Relaxed structures from a DFT study of SnCl4 adsorbed on bare NiSi(010), in the setting Pnma, whose b is the shortest axis

They can include metastable forms and reference structures, such as a clean host or a free molecule. Learned potentials proposed many of the starting structures, and made any amorphous part.

A slab (Cl4Ni40Si40Sn), relaxed in r2SCAN+rVV10 with the first 32 atoms held:
85
Lattice="10.1792 0 0 0 11.0949 0 0 0 28" pbc="T T F"
Si 4.181 0.468 5
Si 9.271 0.468 5
Si 1.636 2.305 5
Si 6.726 2.305 5
Ni 5.048 3.819 5
Ni 10.138 3.819 5
Ni 2.503 4.502 5
Ni 7.593 4.502 5
Si 4.181 6.016 5
Si 9.271 6.016 5
Si 1.636 7.853 5
Si 6.726 7.853 5
Ni 5.048 9.367 5
Ni 10.138 9.367 5
Ni 2.503 10.049 5
Ni 7.593 10.049 5
Ni 2.586 1.046 6.674
Ni 7.676 1.046 6.674
Ni 0.041 1.728 6.674
Ni 5.131 1.728 6.674
Si 3.453 3.242 6.674
Si 8.543 3.242 6.674
Si 0.908 5.079 6.674
Si 5.998 5.079 6.674
Ni 2.586 6.593 6.674
Ni 7.676 6.593 6.674
Ni 0.041 7.276 6.674
Ni 5.131 7.276 6.674
Si 3.453 8.79 6.674
Si 8.543 8.79 6.674
Si 0.908 10.627 6.674
Si 5.998 10.627 6.674
Si 4.152 5.81 8.163
Si 9.267 5.805 8.181
Si 1.641 8.023 8.184
Si 6.732 8.065 8.154
Si 4.156 0.585 8.408
Si 9.258 0.572 8.407
Si 1.639 2.208 8.429
Si 6.722 2.201 8.421
Ni 5.026 3.717 8.369
Ni 10.116 3.707 8.37
Ni 2.441 4.392 8.362
Ni 7.557 4.37 8.425
Ni 5.013 9.509 8.385
Ni 10.106 9.478 8.369
Ni 2.485 10.147 8.368
Ni 7.572 10.173 8.379
Ni 5.125 7.268 9.485
Ni 2.566 6.589 9.625
Ni 7.653 6.616 9.559
Ni 0.039 7.238 9.551
Si 5.92 5.172 9.937
Si 3.415 8.697 9.885
Si 8.518 8.697 9.876
Si 0.87 5.12 10
Ni 2.578 1.091 10.231
Ni 0.028 1.658 10.185
Ni 5.089 1.718 10.187
Si 3.451 3.36 10.224
Si 0.939 10.58 10.193
Si 6.031 10.624 10.201
Ni 7.657 1.14 10.268
Si 8.788 3.409 10.311
Ni 5.03 8.92 11.423
Ni 10.107 8.919 11.446
Si 6.668 2.883 11.467
Ni 7.578 5.021 11.48
Si 4.279 6.561 11.456
Si 9.331 6.553 11.539
Si 6.816 7.452 11.543
Ni 2.495 5.07 11.643
Si 1.709 7.447 11.588
Ni 2.443 9.668 11.58
Ni 7.537 9.678 11.562
Si 4.14 0.058 11.692
Si 9.232 0.072 11.688
Si 1.557 2.674 11.675
Ni 4.945 4.293 11.729
Ni 10.128 4.395 11.879
Cl 9.568 0.61 13.71
Cl 4.558 0.714 13.656
Cl 3.694 4.345 13.762
Cl 10.081 4.169 14.161
Sn 1.866 2.472 14.327

A slab (Cl4Ni40Si40Sn), relaxed in rev-vdW-DF2 with the first 32 atoms held:
85
Lattice="10.2708 0 0 0 11.1947 0 0 0 28.252" pbc="T T F"
Si 4.219 0.472 5.045
Si 9.354 0.472 5.045
Si 1.651 2.326 5.045
Si 6.787 2.326 5.045
Ni 5.093 3.853 5.045
Ni 10.229 3.853 5.045
Ni 2.526 4.543 5.045
Ni 7.661 4.543 5.045
Si 4.219 6.07 5.045
Si 9.354 6.07 5.045
Si 1.651 7.924 5.045
Si 6.787 7.924 5.045
Ni 5.093 9.451 5.045
Ni 10.229 9.451 5.045
Ni 2.526 10.139 5.045
Ni 7.661 10.139 5.045
Ni 2.609 1.055 6.734
Ni 7.745 1.055 6.734
Ni 0.041 1.744 6.734
Ni 5.177 1.744 6.734
Si 3.484 3.271 6.734
Si 8.62 3.271 6.734
Si 0.916 5.125 6.734
Si 6.052 5.125 6.734
Ni 2.609 6.652 6.734
Ni 7.745 6.652 6.734
Ni 0.041 7.341 6.734
Ni 5.177 7.341 6.734
Si 3.484 8.869 6.734
Si 8.62 8.869 6.734
Si 0.916 10.723 6.734
Si 6.052 10.723 6.734
Si 4.19 5.89 8.262
Si 9.34 5.884 8.26
Si 1.638 8.105 8.252
Si 6.773 8.1 8.253
Ni 5.073 3.749 8.446
Ni 10.2 3.749 8.444
Ni 5.059 9.565 8.436
Ni 10.195 9.576 8.446
Ni 2.508 10.243 8.439
Ni 7.642 10.248 8.443
Si 4.207 0.58 8.489
Si 9.335 0.593 8.499
Si 1.613 2.226 8.47
Si 6.766 2.22 8.488
Ni 2.469 4.418 8.47
Ni 7.632 4.413 8.471
Ni 2.572 6.675 9.683
Ni 7.738 6.682 9.685
Ni 0.028 7.322 9.668
Ni 5.165 7.318 9.684
Si 0.843 5.184 10.047
Si 6.029 5.215 9.968
Si 3.451 8.775 9.975
Si 8.59 8.789 9.975
Ni 2.581 1.104 10.247
Ni 7.724 1.128 10.309
Ni 0.027 1.688 10.341
Ni 5.153 1.685 10.336
Si 3.531 3.327 10.276
Si 8.719 3.374 10.341
Si 6.137 10.644 10.262
Si 0.974 10.65 10.276
Ni 2.521 4.995 11.569
Ni 7.605 4.996 11.588
Si 9.415 6.52 11.64
Ni 5.069 9.005 11.582
Ni 10.198 8.992 11.597
Si 4.167 0.003 11.664
Si 9.292 0.008 11.699
Ni 5.031 4.251 11.685
Si 4.317 6.484 11.688
Si 1.753 7.506 11.697
Si 6.87 7.497 11.702
Ni 2.467 9.74 11.704
Ni 7.6 9.722 11.723
Si 6.708 2.738 11.771
Si 1.63 2.774 11.759
Ni 10.175 4.296 11.899
Cl 2.164 1.936 13.73
Cl 6.836 1.969 13.832
Sn 9.631 1.45 14.133
Cl 9.71 3.976 14.158
Cl 9.603 0.997 16.471

A slab (Cl4Ni40Si40Sn), relaxed in vdW-DF2 with the first 32 atoms held:
85
Lattice="10.5823 0 0 0 11.5342 0 0 0 29.1088" pbc="T T F"
Si 4.347 0.486 5.198
Si 9.638 0.486 5.198
Si 1.701 2.396 5.198
Si 6.992 2.396 5.198
Ni 5.248 3.97 5.198
Ni 10.54 3.97 5.198
Ni 2.602 4.68 5.198
Ni 7.894 4.68 5.198
Si 4.347 6.254 5.198
Si 9.638 6.254 5.198
Si 1.701 8.164 5.198
Si 6.992 8.164 5.198
Ni 5.248 9.738 5.198
Ni 10.54 9.738 5.198
Ni 2.602 10.447 5.198
Ni 7.894 10.447 5.198
Ni 2.688 1.087 6.938
Ni 7.98 1.087 6.938
Ni 0.043 1.796 6.938
Ni 5.334 1.796 6.938
Si 3.59 3.37 6.938
Si 8.881 3.37 6.938
Si 0.944 5.28 6.938
Si 6.236 5.28 6.938
Ni 2.688 6.854 6.938
Ni 7.98 6.854 6.938
Ni 0.043 7.564 6.938
Ni 5.334 7.564 6.938
Si 3.59 9.138 6.938
Si 8.881 9.138 6.938
Si 0.944 11.048 6.938
Si 6.236 11.048 6.938
Si 4.298 6.192 8.614
Si 9.611 6.182 8.605
Si 1.674 8.225 8.603
Si 6.959 8.239 8.585
Ni 7.903 10.461 8.647
Si 4.323 0.498 8.671
Si 9.616 0.515 8.695
Si 1.653 2.386 8.657
Si 6.972 2.386 8.667
Ni 5.257 3.962 8.655
Ni 10.542 3.966 8.651
Ni 2.584 4.61 8.708
Ni 7.905 4.608 8.712
Ni 5.25 9.798 8.674
Ni 10.542 9.797 8.654
Ni 2.61 10.445 8.66
Ni 7.94 6.913 10.233
Ni 0.006 7.53 10.238
Si 6.222 5.369 10.307
Ni 2.629 6.893 10.281
Ni 5.307 7.529 10.266
Si 3.588 9.054 10.337
Si 8.891 9.09 10.326
Ni 2.651 1.132 10.407
Si 3.614 3.295 10.428
Si 0.876 5.324 10.403
Si 0.968 11.061 10.429
Si 6.323 11.081 10.424
Ni 7.979 1.173 10.474
Ni 0.049 1.726 10.536
Ni 5.327 1.739 10.477
Si 9.02 3.366 10.505
Ni 2.591 4.753 11.806
Ni 7.842 4.765 11.817
Ni 5.193 4.116 11.873
Ni 10.52 9.645 11.897
Ni 5.255 9.655 11.855
Ni 2.578 10.321 11.899
Ni 7.892 10.322 11.932
Si 4.325 0.226 11.953
Si 4.321 6.262 12.039
Si 9.54 6.356 12.001
Si 9.628 0.252 12.081
Si 1.675 2.636 12.117
Si 6.919 2.622 12.077
Si 1.709 8.176 12.054
Si 7.027 8.172 12.056
Ni 10.488 4.195 12.179
Cl 2.204 1.789 14.066
Cl 6.893 1.843 14.179
Cl 10.006 4.006 14.581
Sn 9.608 1.574 15.435
Cl 8.703 2.246 17.61

A slab (Cl4Ni40Si40Sn), relaxed in rev-vdW-DF2 with the first 32 atoms held:
85
Lattice="10.2708 0 0 0 11.1947 0 0 0 28.252" pbc="T T F"
Si 4.219 0.472 5.045
Si 9.354 0.472 5.045
Si 1.651 2.326 5.045
Si 6.787 2.326 5.045
Ni 5.093 3.853 5.045
Ni 10.229 3.853 5.045
Ni 2.526 4.543 5.045
Ni 7.661 4.543 5.045
Si 4.219 6.07 5.045
Si 9.354 6.07 5.045
Si 1.651 7.924 5.045
Si 6.787 7.924 5.045
Ni 5.093 9.451 5.045
Ni 10.229 9.451 5.045
Ni 2.526 10.139 5.045
Ni 7.661 10.139 5.045
Ni 2.609 1.055 6.734
Ni 7.745 1.055 6.734
Ni 0.041 1.744 6.734
Ni 5.177 1.744 6.734
Si 3.484 3.271 6.734
Si 8.62 3.271 6.734
Si 0.916 5.125 6.734
Si 6.052 5.125 6.734
Ni 2.609 6.652 6.734
Ni 7.745 6.652 6.734
Ni 0.041 7.341 6.734
Ni 5.177 7.341 6.734
Si 3.484 8.869 6.734
Si 8.62 8.869 6.734
Si 0.916 10.723 6.734
Si 6.052 10.723 6.734
Si 4.177 5.873 8.241
Si 6.784 8.125 8.233
Si 9.339 5.872 8.258
Si 1.645 8.083 8.264
Ni 10.204 3.749 8.438
Ni 5.066 3.753 8.44
Ni 2.462 4.428 8.435
Ni 10.196 9.565 8.438
Ni 2.504 10.234 8.439
Si 4.18 0.591 8.479
Si 9.325 0.581 8.483
Si 1.635 2.224 8.502
Si 6.771 2.219 8.5
Ni 7.624 4.411 8.487
Ni 5.058 9.595 8.453
Ni 7.636 10.259 8.454
Ni 5.169 7.327 9.583
Ni 2.588 6.653 9.732
Ni 7.718 6.678 9.665
Ni 0.037 7.296 9.655
Si 5.985 5.206 10.014
Si 3.459 8.781 9.962
Si 8.606 8.779 9.956
Si 0.889 5.158 10.079
Ni 2.596 1.092 10.309
Ni 0.018 1.677 10.28
Ni 5.131 1.729 10.273
Si 3.487 3.386 10.307
Si 0.947 10.666 10.275
Si 6.082 10.709 10.287
Ni 7.719 1.146 10.364
Si 8.824 3.426 10.367
Ni 5.077 8.996 11.539
Si 6.721 2.87 11.617
Ni 7.639 5.045 11.589
Si 4.336 6.595 11.573
Ni 10.198 8.996 11.558
Ni 2.516 5.102 11.747
Si 9.439 6.561 11.66
Si 1.742 7.533 11.719
Si 6.903 7.541 11.677
Ni 2.469 9.759 11.67
Ni 7.61 9.774 11.653
Si 4.167 0.062 11.785
Si 9.313 0.075 11.786
Si 1.577 2.674 11.767
Ni 4.997 4.313 11.819
Ni 10.216 4.372 11.944
Cl 9.697 0.576 13.835
Cl 4.582 0.733 13.771
Cl 3.694 4.392 13.849
Cl 10.134 4.121 14.243
Sn 1.886 2.447 14.44

A slab (Cl4Ni40Si40Sn), relaxed in vdW-DF2 with the first 32 atoms held:
85
Lattice="10.5823 0 0 0 11.5342 0 0 0 29.1088" pbc="T T F"
Si 4.347 0.486 5.198
Si 9.638 0.486 5.198
Si 1.701 2.396 5.198
Si 6.992 2.396 5.198
Ni 5.248 3.97 5.198
Ni 10.54 3.97 5.198
Ni 2.602 4.68 5.198
Ni 7.894 4.68 5.198
Si 4.347 6.254 5.198
Si 9.638 6.254 5.198
Si 1.701 8.164 5.198
Si 6.992 8.164 5.198
Ni 5.248 9.738 5.198
Ni 10.54 9.738 5.198
Ni 2.602 10.447 5.198
Ni 7.894 10.447 5.198
Ni 2.688 1.087 6.938
Ni 7.98 1.087 6.938
Ni 0.043 1.796 6.938
Ni 5.334 1.796 6.938
Si 3.59 3.37 6.938
Si 8.881 3.37 6.938
Si 0.944 5.28 6.938
Si 6.236 5.28 6.938
Ni 2.688 6.854 6.938
Ni 7.98 6.854 6.938
Ni 0.043 7.564 6.938
Ni 5.334 7.564 6.938
Si 3.59 9.138 6.938
Si 8.881 9.138 6.938
Si 0.944 11.048 6.938
Si 6.236 11.048 6.938
Si 4.308 6.057 8.486
Si 9.601 6.066 8.501
Si 1.681 8.342 8.492
Si 6.989 8.341 8.493
Si 4.3 0.569 8.7
Si 9.593 0.577 8.723
Si 1.669 2.323 8.736
Si 6.964 2.319 8.733
Ni 5.248 3.91 8.68
Ni 10.53 3.905 8.664
Ni 2.574 4.541 8.701
Ni 7.878 4.532 8.747
Ni 5.248 9.888 8.709
Ni 10.529 9.885 8.707
Ni 2.606 10.509 8.676
Ni 7.9 10.512 8.677
Ni 0.033 7.503 9.93
Ni 5.327 7.504 9.885
Ni 2.656 6.9 9.961
Ni 7.949 6.896 9.995
Si 3.61 9.008 10.228
Si 8.898 9.017 10.237
Si 0.915 5.354 10.315
Si 6.198 5.366 10.331
Ni 5.297 1.74 10.534
Ni 2.676 1.157 10.596
Ni 0.032 1.711 10.576
Si 3.658 3.448 10.634
Si 0.99 11.03 10.614
Si 6.284 11.047 10.612
Ni 7.951 1.204 10.661
Si 9.127 3.492 10.688
Ni 5.275 9.242 11.849
Ni 7.923 5.126 11.892
Ni 2.615 5.194 11.888
Si 4.481 6.736 11.942
Ni 10.551 9.284 11.861
Ni 2.585 10.05 11.935
Ni 7.887 10.095 11.934
Si 6.956 2.942 11.968
Si 9.758 6.72 12.003
Si 4.314 0.016 12.101
Si 9.601 0.077 12.137
Si 1.713 2.787 12.133
Si 1.857 7.794 12.059
Si 7.213 7.844 12.093
Ni 5.199 4.436 12.184
Ni 0.012 4.489 12.23
Cl 4.774 0.608 14.133
Cl 9.954 0.643 14.191
Cl 4.299 4.229 14.501
Cl 0.089 4.349 14.667
Sn 2.172 2.61 14.885
